Relaxed surfaces of TaO (Pm-3m)

Miller indices refer to the conventional cell with roughly a = 4.2 Å. A slab's termination, or an adsorbate's site, needn't be the most stable one. Unless it was free, the lattice is the bulk crystal's, which may come from another functional.

A (210) slab (18 O and 18 Ta atoms), relaxed in PBEsol with the first 15 atoms held:
36
Lattice="4.1909 0 0 0 9.3711 0 0 0 26.1454" pbc="T T F"
O 0 0 11.198
Ta 2.095 0 11.198
Ta 0 4.686 11.198
O 0 2.811 12.136
Ta 2.095 2.811 12.136
O 2.095 7.497 12.136
Ta 0 0.937 13.073
O 0 5.623 13.073
Ta 2.095 5.623 13.073
O 2.095 3.748 14.01
O 0 8.434 14.01
Ta 2.095 8.434 14.01
O 0 1.874 14.947
Ta 2.095 1.874 14.947
Ta 0 6.56 14.947
O 0 7.402 7.445
Ta 2.095 7.376 7.616
O 0 0.939 8.399
O 2.095 5.553 8.379
Ta 2.095 0.888 8.528
Ta 0 8.436 9.221
O 0 3.801 9.36
Ta 2.095 3.83 9.387
Ta 2.095 6.573 10.239
O 2.095 1.909 10.285
O 0 6.607 10.344
O 2.095 0.024 15.792
O 0 4.654 15.988
Ta 2.095 4.685 15.972
Ta 0 2.636 16.828
Ta 2.095 7.518 16.846
O 0 7.595 16.824
Ta 2.095 1.062 17.589
O 2.095 5.761 17.605
Ta 0 9.051 18.278
O 0 1.674 18.641
